Relaxed structures: GaAs/AlAs on AlAs0.9375P0.0625(001)

Each layer is strained to the substrate's lattice, and an alloy is one quasirandom cell.

A superlattice of the two layers (Al6As12Ga6), relaxed in r2SCAN:
24
Lattice="3.9973 0 0 0 3.9973 0 0 0 33.9763" pbc="T T T"
Ga 0 0 0.701
As 1.999 0 2.115
Ga 1.999 1.999 3.529
As 0 1.999 4.942
Ga 0 0 6.355
As 1.999 0 7.768
Ga 1.999 1.999 9.181
As 0 1.999 10.593
Ga 0 0 12.006
As 1.999 0 13.417
Ga 1.999 1.999 14.83
As 0 1.999 16.25
Al 0 0 17.662
As 1.999 0 19.079
Al 1.999 1.999 20.497
As 0 1.999 21.916
Al 0 0 23.334
As 1.999 0 24.752
Al 1.999 1.999 26.171
As 0 1.999 27.589
Al 0 0 29.008
As 1.999 0 30.427
Al 1.999 1.999 31.845
As 0 1.999 33.258
